Relaxed surfaces of C8Na7S3 (Pmm2)

Miller indices refer to the conventional cell with roughly a = 4.3 Å, b = 4.9 Å, c = 14.5 Å. A slab's termination, or an adsorbate's site, needn't be the most stable one. Unless it was free, the lattice is the bulk crystal's, which may come from another functional.

A (001) slab (C8Na7S3), relaxed in r2SCAN with the first 4 atoms held:
18
Lattice="4.3226 0 0 0 4.9355 0 0 0 26.8229" pbc="T T F"
S 2.161 0 11.333
Na 0 0 13.178
Na 2.161 2.468 13.152
S 0 2.468 14.657
C 1.443 0 7.389
C 2.879 0 7.389
C 0.72 1.233 7.406
C 3.603 1.233 7.406
C 1.445 2.468 7.4
C 2.878 2.468 7.4
C 0.72 3.703 7.406
C 3.603 3.703 7.406
Na 0 0 9.738
Na 2.161 2.468 9.968
Na 0 0 16.202
Na 2.161 2.468 16.633
S 2.161 0 17.866
Na 0 0 19.353
